Relaxed crystal structures

Fe3Co3Ge2 (Pmmm), relaxed in r2SCAN:
{"group": "Pmmm", "cell": {"a": 3.969, "b": 3.965, "c": 5.902}, "sites": [["Fe", "1a", 0, 0, 0], ["Fe", "2s", 0.5, 0, 0.2497], ["Co", "1c", 0, 0, 0.5], ["Co", "1f", 0.5, 0.5, 0], ["Co", "1h", 0.5, 0.5, 0.5], ["Ge", "2r", 0, 0.5, 0.2511]]}

Fe3Co3Si2 (Pmmm), relaxed in r2SCAN:
{"group": "Pmmm", "cell": {"a": 3.926, "b": 3.915, "c": 5.682}, "sites": [["Fe", "1a", 0, 0, 0], ["Fe", "2s", 0.5, 0, 0.2488], ["Co", "1c", 0, 0, 0.5], ["Co", "1f", 0.5, 0.5, 0], ["Co", "1h", 0.5, 0.5, 0.5], ["Si", "2r", 0, 0.5, 0.2487]]}

Fe3Rh3Sn2 (Pmmm), relaxed in r2SCAN:
{"group": "Pmmm", "cell": {"a": 4.051, "b": 4.129, "c": 7.091}, "sites": [["Fe", "1a", 0, 0, 0], ["Fe", "2s", 0.5, 0, 0.2435], ["Rh", "1c", 0, 0, 0.5], ["Rh", "1f", 0.5, 0.5, 0], ["Rh", "1h", 0.5, 0.5, 0.5], ["Sn", "2r", 0, 0.5, 0.2536]]}

Fe3Co3Sn2 (Pmmm), relaxed in r2SCAN:
{"group": "Pmmm", "cell": {"a": 4.113, "b": 4.127, "c": 6.341}, "sites": [["Fe", "1a", 0, 0, 0], ["Fe", "2s", 0.5, 0, 0.2547], ["Co", "1c", 0, 0, 0.5], ["Co", "1f", 0.5, 0.5, 0], ["Co", "1h", 0.5, 0.5, 0.5], ["Sn", "2r", 0, 0.5, 0.2537]]}

Fe3Rh3Ge2 (Pmmm), relaxed in r2SCAN:
{"group": "Pmmm", "cell": {"a": 4.14, "b": 4.193, "c": 6.111}, "sites": [["Fe", "1a", 0, 0, 0], ["Fe", "2s", 0.5, 0, 0.2392], ["Rh", "1c", 0, 0, 0.5], ["Rh", "1f", 0.5, 0.5, 0], ["Rh", "1h", 0.5, 0.5, 0.5], ["Ge", "2r", 0, 0.5, 0.2467]]}

Fe3Rh3Si2 (Pmmm), relaxed in r2SCAN:
{"group": "Pmmm", "cell": {"a": 4.086, "b": 4.165, "c": 5.923}, "sites": [["Fe", "1a", 0, 0, 0], ["Fe", "2s", 0.5, 0, 0.2396], ["Rh", "1c", 0, 0, 0.5], ["Rh", "1f", 0.5, 0.5, 0], ["Rh", "1h", 0.5, 0.5, 0.5], ["Si", "2r", 0, 0.5, 0.2447]]}
